Relaxed structures from a DFT study of S on Si's site at the coherent twin boundary on (111) in SiC (F-43m)

They can include metastable forms and reference structures, such as a clean host or a free molecule. Learned potentials proposed many of the starting structures, and made any amorphous part.

A guest at one site (C168SSi167), relaxed in r2SCAN:
336
Lattice="9.2414 -5.3355 0 0 10.671 0 0 0 35.2273" pbc="T T T"
C 7.698 -2.668 1.883
C 3.078 -0.003 1.884
C 6.157 -0.002 1.882
C 9.238 0.002 1.886
C 1.537 2.668 1.884
C 4.614 2.664 1.888
C 7.696 2.665 1.882
C 3.077 5.334 1.882
C 6.156 5.333 1.882
C 9.237 5.334 1.88
C 1.538 8.002 1.883
C 4.62 8 1.886
Si 9.239 -3.558 2.493
Si 4.621 -0.892 2.503
Si 7.698 -0.887 2.503
Si 3.073 1.775 2.507
Si 6.156 1.775 2.503
Si 9.238 1.782 2.504
Si 1.538 4.449 2.503
Si 4.614 4.445 2.503
Si 7.697 4.444 2.491
Si 3.08 7.111 2.503
Si 6.162 7.11 2.504
Si 1.538 9.781 2.493
C 6.169 -3.562 4.411
C 1.542 -0.89 4.395
C 4.624 -0.892 4.399
C 7.702 -0.885 4.398
C 0 1.781 4.395
C 3.072 1.774 4.414
C 6.157 1.777 4.398
C 4.617 4.444 4.398
C 7.696 4.444 4.391
C 1.539 4.451 4.399
C 0 7.124 4.411
C 3.084 7.114 4.398
Si 3.087 -1.782 5.012
Si 6.168 -1.779 5.014
Si 1.528 0.883 4.981
Si 4.619 0.886 5.015
Si 7.699 0.895 5.013
Si 0 3.565 5.012
Si 3.076 3.558 5.015
Si 6.153 3.553 5.012
Si 9.24 3.573 4.978
Si 1.543 6.232 5.014
Si 4.624 6.221 5.013
Si 7.713 6.216 4.978
C 3.092 -1.78 6.91
C 6.178 -1.792 6.91
C 1.489 0.86 6.933
C 4.61 0.887 6.91
C 7.709 0.907 6.909
C 0.004 3.569 6.91
C 3.073 3.55 6.91
C 6.154 3.553 6.908
C 9.238 3.63 6.929
C 1.536 6.247 6.91
C 4.639 6.223 6.909
C 7.762 6.186 6.929
Si 4.636 -2.671 7.543
S 0.006 0.004 7.542
Si 6.168 0.002 7.543
Si 4.615 2.665 7.541
Si 3.085 5.341 7.543
Si 0.004 5.351 7.543
Si 7.727 -2.639 7.554
Si 3.104 -0.027 7.554
Si 1.529 2.702 7.554
Si 7.669 2.673 7.553
Si 6.149 5.306 7.553
Si 1.578 8.012 7.554
C 4.633 -2.662 9.435
C 7.715 -2.657 9.434
C 0.015 0.009 9.357
C 3.096 0.004 9.434
C 6.173 0.006 9.434
C 1.551 2.68 9.434
C 4.631 2.674 9.434
C 7.707 2.674 9.434
C 0.011 5.344 9.435
C 3.092 5.343 9.434
C 6.169 5.339 9.434
C 1.556 8.01 9.434
Si 7.679 -4.421 10.055
Si 3.097 -1.775 10.073
Si 6.166 -1.768 10.067
Si 1.584 0.915 10.054
Si 4.638 0.898 10.067
Si 7.71 0.889 10.068
Si 0.011 3.57 10.073
Si 3.096 3.569 10.067
Si 6.166 3.56 10.073
Si 1.551 6.225 10.067
Si 4.625 6.234 10.068
Si 0.01 8.862 10.055
C 7.717 -4.448 11.929
C 3.089 -1.775 11.949
C 6.169 -1.774 11.946
C 1.537 0.888 11.928
C 4.627 0.892 11.947
C 7.707 0.895 11.947
C 0.007 3.563 11.949
C 3.085 3.562 11.947
C 6.166 3.56 11.949
C 1.548 6.231 11.946
C 4.628 6.228 11.947
C 0.006 8.908 11.929
Si 6.167 -3.552 12.576
Si 1.549 -0.887 12.576
Si 4.629 -0.885 12.583
Si 7.707 -0.884 12.583
Si 0.006 1.786 12.576
Si 3.088 1.784 12.575
Si 6.166 1.782 12.584
Si 4.625 4.45 12.584
Si 7.705 4.449 12.576
Si 1.547 4.452 12.583
Si 0.007 7.118 12.576
Si 3.087 7.117 12.583
C 6.169 -3.556 14.456
C 1.544 -0.885 14.456
C 4.626 -0.886 14.462
C 7.706 -0.885 14.462
C 0.005 1.781 14.456
C 3.081 1.78 14.456
C 6.165 1.781 14.462
C 4.625 4.449 14.462
C 1.545 4.45 14.462
C 7.707 4.45 14.456
C 0.005 7.121 14.456
C 3.086 7.117 14.462
Si 4.626 -2.666 15.093
Si 7.707 -2.664 15.091
Si 0.005 0.003 15.091
Si 3.084 0.002 15.092
Si 6.166 0.003 15.095
Si 1.543 2.67 15.092
Si 4.623 2.67 15.092
Si 7.704 2.671 15.093
Si 0.004 5.34 15.093
Si 3.085 5.339 15.095
Si 6.165 5.337 15.093
Si 1.545 8.007 15.091
C 4.624 -2.667 16.975
C 7.704 -2.666 16.974
C 0.002 0.002 16.974
C 3.082 0.001 16.974
C 6.163 0.002 16.977
C 1.542 2.669 16.974
C 4.621 2.668 16.975
C 7.703 2.67 16.975
C 0.002 5.339 16.975
C 3.082 5.337 16.977
C 6.163 5.337 16.975
C 1.542 8.006 16.974
Si 7.703 -4.445 17.606
Si 3.083 -1.777 17.606
Si 6.163 -1.777 17.607
Si 1.542 0.891 17.605
Si 4.621 0.89 17.607
Si 7.703 0.891 17.606
Si 0.002 3.559 17.606
Si 3.081 3.558 17.607
Si 6.162 3.558 17.605
Si 1.542 6.227 17.607
Si 4.623 6.226 17.606
Si 0.001 8.894 17.606
C 7.701 -4.446 19.49
C 3.08 -1.778 19.49
C 6.161 -1.778 19.491
C 1.54 0.89 19.49
C 4.62 0.89 19.491
C 7.701 0.89 19.491
C 0 3.558 19.49
C 3.08 3.557 19.491
C 6.16 3.557 19.49
C 1.54 6.226 19.491
C 4.621 6.225 19.491
C 0 8.893 19.49
Si 6.161 -3.557 20.121
Si 1.54 -0.889 20.121
Si 4.62 -0.889 20.121
Si 7.701 -0.889 20.121
Si -0.001 1.779 20.121
Si 3.08 1.779 20.121
Si 6.16 1.779 20.121
Si 1.54 4.447 20.121
Si 4.62 4.446 20.121
Si 7.701 4.446 20.12
Si 0 7.115 20.121
Si 3.08 7.114 20.121
C 9.24 -3.557 22.006
C 4.619 -0.89 22.007
C 7.699 -0.89 22.007
C 3.079 1.778 22.007
C 6.159 1.778 22.007
C 9.24 1.778 22.007
C 1.538 4.446 22.007
C 4.619 4.446 22.007
C 7.699 4.446 22.006
C 3.079 7.114 22.007
C 6.159 7.113 22.007
C 1.539 9.781 22.006
Si 7.699 -2.668 22.636
Si 3.078 -0.001 22.636
Si 6.159 -0.001 22.636
Si 9.239 -0.001 22.636
Si 1.538 2.667 22.636
Si 4.619 2.667 22.636
Si 7.699 2.667 22.636
Si 3.079 5.335 22.636
Si 6.159 5.335 22.636
Si 9.239 5.335 22.636
Si 1.538 8.003 22.636
Si 4.619 8.003 22.636
C 7.698 -2.669 24.521
C 3.077 -0.001 24.521
C 6.158 -0.001 24.521
C 9.238 -0.001 24.521
C 1.537 2.667 24.521
C 4.618 2.666 24.521
C 7.698 2.667 24.521
C 3.077 5.334 24.521
C 6.158 5.334 24.521
C 9.238 5.334 24.521
C 1.537 8.002 24.521
C 4.618 8.002 24.521
Si 6.158 -1.78 25.156
Si 9.238 -1.78 25.156
Si 1.537 0.888 25.156
Si 4.617 0.888 25.156
Si 7.698 0.888 25.156
Si 3.077 3.556 25.156
Si 6.158 3.556 25.156
Si 9.238 3.556 25.156
Si 1.537 6.223 25.156
Si 4.618 6.223 25.156
Si 7.698 6.223 25.156
Si 3.077 8.891 25.156
C 6.157 -1.78 27.047
C 9.237 -1.78 27.047
C 1.536 0.887 27.047
C 4.617 0.887 27.047
C 7.697 0.887 27.047
C 3.077 3.555 27.047
C 6.157 3.555 27.047
C 9.237 3.555 27.047
C 1.536 6.223 27.047
C 4.617 6.223 27.047
C 7.697 6.223 27.047
C 3.077 8.891 27.047
Si 7.697 -2.67 27.675
Si 3.076 -0.002 27.675
Si 6.157 -0.002 27.675
Si 9.237 -0.002 27.675
Si 1.536 2.666 27.675
Si 4.617 2.666 27.675
Si 7.697 2.666 27.675
Si 3.076 5.334 27.675
Si 6.157 5.334 27.675
Si 9.237 5.334 27.675
Si 1.536 8.001 27.675
Si 4.617 8.001 27.675
C 7.696 -2.67 29.561
C 3.075 -0.002 29.561
C 6.156 -0.002 29.561
C 9.236 -0.003 29.561
C 1.535 2.665 29.561
C 4.616 2.665 29.561
C 7.696 2.665 29.561
C 3.075 5.333 29.561
C 6.156 5.333 29.561
C 9.236 5.333 29.561
C 1.535 8.001 29.561
C 4.616 8.001 29.561
Si 9.236 -3.559 30.191
Si 4.616 -0.892 30.191
Si 7.696 -0.892 30.19
Si 3.075 1.776 30.19
Si 6.156 1.776 30.191
Si 9.236 1.776 30.19
Si 1.535 4.444 30.191
Si 4.616 4.444 30.191
Si 7.696 4.444 30.191
Si 3.075 7.112 30.19
Si 6.156 7.112 30.19
Si 1.535 9.779 30.191
C 9.236 -3.559 32.078
C 4.615 -0.892 32.078
C 7.696 -0.892 32.078
C 3.075 1.776 32.077
C 6.156 1.776 32.078
C 9.236 1.776 32.077
C 1.535 4.444 32.078
C 4.615 4.444 32.078
C 7.695 4.443 32.078
C 3.075 7.111 32.078
C 6.155 7.111 32.077
C 1.535 9.779 32.078
Si 6.156 -1.781 32.705
Si 9.236 -1.781 32.706
Si 1.535 0.887 32.705
Si 4.615 0.887 32.705
Si 7.696 0.887 32.705
Si 3.075 3.554 32.705
Si 6.155 3.554 32.706
Si 9.236 3.554 32.705
Si 1.535 6.222 32.705
Si 4.615 6.222 32.705
Si 7.695 6.223 32.705
Si 3.075 8.89 32.706
C 6.156 -1.781 34.593
C 9.236 -1.78 34.595
C 1.536 0.887 34.594
C 4.615 0.887 34.594
C 7.696 0.887 34.593
C 3.075 3.554 34.594
C 6.154 3.554 34.595
C 9.236 3.554 34.593
C 1.535 6.222 34.593
C 4.615 6.222 34.593
C 7.695 6.223 34.593
C 3.076 8.89 34.595
Si 7.696 -2.669 35.217
Si 3.077 -0.003 35.218
Si 6.156 -0.003 35.219
Si 9.237 -0.001 35.22
Si 1.535 2.667 35.218
Si 4.615 2.665 35.22
Si 7.695 2.665 35.217
Si 3.075 5.333 35.219
Si 6.155 5.333 35.217
Si 9.236 5.333 35.216
Si 1.536 8.001 35.217
Si 4.617 8.001 35.22

A guest at one site (C168SSi167), relaxed in r2SCAN:
336
Lattice="9.2414 -5.3355 0 0 10.671 0 0 0 35.2273" pbc="T T T"
C 7.705 -2.675 1.896
C 3.078 -0.003 1.881
C 6.16 -0.006 1.884
C 9.239 0.001 1.883
C 1.536 2.668 1.881
C 4.606 2.66 1.902
C 7.692 2.664 1.883
C 3.074 5.338 1.884
C 6.153 5.33 1.883
C 9.233 5.331 1.877
C 1.535 8.011 1.896
C 4.62 8.001 1.883
Si 1.534 -0.874 2.471
Si 4.625 -0.894 2.502
Si 7.704 -0.891 2.503
Si 0.009 1.766 2.471
Si 3.062 1.768 2.477
Si 6.156 1.771 2.505
Si 9.234 1.781 2.504
Si 4.611 4.447 2.505
Si 7.69 4.44 2.5
Si 1.537 4.453 2.502
Si 3.08 7.118 2.503
Si 6.159 7.107 2.504
C 6.175 -3.56 4.395
C 4.627 -0.892 4.396
C 7.714 -0.905 4.394
C 1.533 -0.821 4.417
C 0.055 1.739 4.417
C 3.027 1.748 4.426
C 6.148 1.774 4.395
C 4.61 4.438 4.395
C 7.692 4.441 4.394
C 1.541 4.454 4.396
C 0.004 7.128 4.395
C 3.073 7.134 4.394
Si 3.111 -1.774 5.036
Si 6.173 -1.785 5.023
S 1.544 0.892 5.008
Si 4.641 0.864 5.037
Si 7.705 0.888 5.021
Si 0.019 3.582 5.036
Si 3.068 3.588 5.038
Si 6.151 3.552 5.022
Si 9.208 3.557 5.034
Si 1.54 6.239 5.023
Si 4.621 6.229 5.021
Si 7.684 6.197 5.034
C 1.551 0.896 6.832
C 7.705 -4.443 6.908
C 3.088 -1.776 6.909
C 6.169 -1.776 6.909
C 4.632 0.893 6.911
C 7.708 0.893 6.908
C 0.006 3.563 6.909
C 3.088 3.565 6.911
C 6.165 3.56 6.908
C 1.546 6.232 6.909
C 4.626 6.229 6.908
C 0.004 8.895 6.908
Si 4.635 -2.667 7.541
Si 7.706 -2.662 7.539
Si 3.118 -0.012 7.53
Si 6.176 0 7.542
Si 1.549 2.707 7.53
Si 4.631 2.674 7.541
Si 7.701 2.669 7.54
Si 0.007 5.348 7.541
Si 3.088 5.349 7.542
Si 6.161 5.335 7.541
Si 9.221 5.324 7.526
Si 1.547 8.006 7.539
C 4.631 -2.661 9.432
C 7.711 -2.661 9.429
C 0.021 0.013 9.412
C 3.084 0.011 9.416
C 6.171 0.007 9.432
C 1.551 2.666 9.416
C 4.632 2.675 9.43
C 7.713 2.675 9.431
C 0.011 5.341 9.432
C 3.091 5.342 9.432
C 6.172 5.343 9.431
C 1.551 8.009 9.429
Si 7.711 -4.437 10.054
Si 3.089 -1.774 10.055
Si 6.17 -1.772 10.06
Si 1.551 0.896 10.057
Si 4.632 0.898 10.056
Si 7.711 0.896 10.061
Si 0.008 3.563 10.055
Si 3.093 3.563 10.056
Si 6.172 3.564 10.06
Si 1.55 6.23 10.06
Si 4.631 6.231 10.061
Si 0.012 8.898 10.054
C 7.711 -4.443 11.939
C 3.087 -1.771 11.94
C 6.169 -1.774 11.944
C 1.548 0.894 11.94
C 4.626 0.893 11.94
C 7.709 0.894 11.945
C 0.009 3.56 11.94
C 3.086 3.561 11.94
C 6.168 3.561 11.944
C 1.547 6.23 11.944
C 4.628 6.23 11.945
C 0.007 8.9 11.939
Si 6.169 -3.553 12.573
Si 1.547 -0.884 12.573
Si 4.628 -0.885 12.573
Si 7.709 -0.885 12.574
Si 0.007 1.783 12.573
Si 3.088 1.783 12.573
Si 6.167 1.783 12.574
Si 1.547 4.451 12.573
Si 4.627 4.45 12.574
Si 7.708 4.451 12.573
Si 0.007 7.12 12.573
Si 3.087 7.119 12.574
C 6.167 -3.554 14.458
C 1.546 -0.885 14.458
C 4.626 -0.886 14.458
C 7.707 -0.886 14.458
C 0.006 1.782 14.458
C 3.085 1.782 14.458
C 6.166 1.782 14.459
C 4.625 4.45 14.458
C 7.707 4.45 14.458
C 1.546 4.45 14.458
C 0.005 7.119 14.458
C 3.086 7.119 14.458
Si 4.626 -2.665 15.089
Si 7.707 -2.665 15.089
Si 0.005 0.003 15.089
Si 3.085 0.003 15.089
Si 6.166 0.003 15.089
Si 1.545 2.671 15.089
Si 4.625 2.671 15.089
Si 7.706 2.671 15.089
Si 0.005 5.339 15.089
Si 3.085 5.339 15.089
Si 6.166 5.339 15.089
Si 1.545 8.007 15.089
C 4.624 -2.666 16.974
C 7.704 -2.666 16.974
C 0.003 0.002 16.974
C 3.084 0.002 16.974
C 6.164 0.002 16.974
C 1.543 2.67 16.974
C 4.624 2.67 16.975
C 7.704 2.67 16.974
C 0.003 5.338 16.974
C 3.083 5.338 16.974
C 6.164 5.338 16.974
C 1.543 8.006 16.974
Si 7.704 -4.444 17.605
Si 3.083 -1.776 17.605
Si 6.164 -1.777 17.605
Si 1.543 0.891 17.605
Si 4.623 0.891 17.605
Si 7.704 0.891 17.605
Si 0.003 3.559 17.605
Si 3.083 3.559 17.605
Si 6.164 3.559 17.605
Si 1.543 6.227 17.605
Si 4.623 6.227 17.605
Si 0.003 8.895 17.605
C 7.702 -4.445 19.491
C 3.082 -1.778 19.491
C 6.162 -1.778 19.491
C 1.541 0.89 19.49
C 4.622 0.89 19.491
C 7.702 0.89 19.491
C 0.001 3.558 19.491
C 3.081 3.558 19.491
C 6.162 3.558 19.491
C 1.541 6.226 19.491
C 4.622 6.226 19.491
C 0.001 8.894 19.491
Si 6.162 -3.556 20.121
Si 1.541 -0.888 20.121
Si 4.621 -0.888 20.121
Si 7.702 -0.888 20.121
Si 0.001 1.779 20.121
Si 3.081 1.779 20.121
Si 6.162 1.779 20.121
Si 1.541 4.447 20.121
Si 4.621 4.447 20.121
Si 7.702 4.447 20.121
Si 0.001 7.115 20.121
Si 3.081 7.115 20.121
C 6.16 -3.557 22.007
C 9.24 -3.557 22.007
C 1.539 -0.889 22.007
C 4.62 -0.889 22.007
C 7.7 -0.889 22.007
C 3.079 1.778 22.007
C 6.16 1.778 22.007
C 9.24 1.778 22.007
C 1.539 4.446 22.007
C 4.62 4.446 22.007
C 7.7 4.446 22.007
C 3.08 7.114 22.007
Si 7.7 -2.668 22.636
Si 3.079 0 22.637
Si 6.16 0 22.637
Si 9.24 0 22.637
Si 1.539 2.667 22.637
Si 4.619 2.667 22.637
Si 7.7 2.667 22.637
Si 3.079 5.335 22.637
Si 6.16 5.335 22.637
Si 9.24 5.335 22.637
Si 1.539 8.003 22.637
Si 4.619 8.003 22.637
C 7.698 -2.669 24.522
C 3.078 -0.001 24.522
C 6.158 -0.001 24.522
C 9.238 -0.001 24.522
C 1.537 2.666 24.522
C 4.618 2.666 24.522
C 7.698 2.666 24.522
C 3.078 5.334 24.522
C 6.158 5.334 24.522
C 9.238 5.334 24.522
C 1.537 8.002 24.522
C 4.618 8.002 24.522
Si 6.158 -1.78 25.157
Si 9.238 -1.78 25.157
Si 1.537 0.888 25.157
Si 4.617 0.888 25.157
Si 7.698 0.888 25.157
Si 3.077 3.555 25.157
Si 6.158 3.555 25.157
Si 9.238 3.555 25.157
Si 1.537 6.223 25.157
Si 4.617 6.223 25.157
Si 7.698 6.223 25.157
Si 3.077 8.891 25.157
C 6.156 -1.781 27.048
C 9.237 -1.781 27.048
C 1.535 0.887 27.049
C 4.616 0.887 27.048
C 7.696 0.887 27.048
C 3.076 3.554 27.048
C 6.156 3.554 27.048
C 9.236 3.554 27.048
C 1.535 6.222 27.048
C 4.616 6.222 27.048
C 7.696 6.222 27.048
C 3.076 8.89 27.048
Si 7.696 -2.67 27.676
Si 3.075 -0.003 27.677
Si 6.156 -0.003 27.677
Si 9.236 -0.003 27.676
Si 1.535 2.665 27.677
Si 4.616 2.665 27.676
Si 7.696 2.665 27.677
Si 3.075 5.333 27.677
Si 6.156 5.333 27.677
Si 9.236 5.333 27.677
Si 1.535 8.001 27.676
Si 4.616 8.001 27.676
C 7.694 -2.671 29.562
C 3.074 -0.004 29.563
C 6.154 -0.004 29.562
C 9.235 -0.004 29.562
C 1.534 2.664 29.563
C 4.614 2.664 29.562
C 7.695 2.664 29.562
C 3.074 5.332 29.562
C 6.154 5.332 29.562
C 9.234 5.332 29.563
C 1.534 8 29.562
C 4.614 8 29.562
Si 9.234 -3.561 30.192
Si 4.614 -0.893 30.192
Si 7.694 -0.893 30.192
Si 3.074 1.775 30.192
Si 6.154 1.775 30.192
Si 9.235 1.775 30.192
Si 1.534 4.443 30.192
Si 4.614 4.443 30.192
Si 7.694 4.442 30.193
Si 3.074 7.11 30.192
Si 6.154 7.111 30.192
Si 1.533 9.778 30.192
C 9.233 -3.561 32.079
C 4.614 -0.894 32.08
C 7.694 -0.893 32.079
C 3.073 1.775 32.079
C 6.154 1.774 32.079
C 9.234 1.774 32.078
C 1.533 4.443 32.08
C 4.613 4.442 32.079
C 7.692 4.441 32.081
C 3.073 7.11 32.079
C 6.153 7.11 32.078
C 1.533 9.777 32.079
Si 6.155 -1.783 32.707
Si 9.234 -1.782 32.705
Si 1.533 0.885 32.703
Si 4.614 0.885 32.706
Si 7.694 0.885 32.706
Si 3.073 3.554 32.706
Si 6.152 3.552 32.708
Si 9.233 3.552 32.705
Si 1.533 6.223 32.707
Si 4.613 6.221 32.706
Si 7.693 6.221 32.705
Si 3.074 8.888 32.705
C 6.157 -1.784 34.598
C 9.235 -1.781 34.595
C 1.533 0.885 34.593
C 4.615 0.885 34.597
C 7.694 0.885 34.595
C 3.073 3.555 34.597
C 6.15 3.551 34.6
C 9.233 3.552 34.595
C 1.533 6.225 34.598
C 4.614 6.221 34.595
C 7.693 6.22 34.595
C 3.075 8.889 34.595
Si 7.699 -2.674 35.22
Si 3.075 -0.004 35.21
Si 6.157 -0.005 35.22
Si 9.235 -0.001 35.219
Si 1.533 2.666 35.21
Si 4.61 2.662 35.223
Si 7.692 2.663 35.22
Si 3.074 5.335 35.22
Si 6.152 5.331 35.22
Si 9.233 5.331 35.209
Si 1.534 8.005 35.22
Si 4.616 7.999 35.219
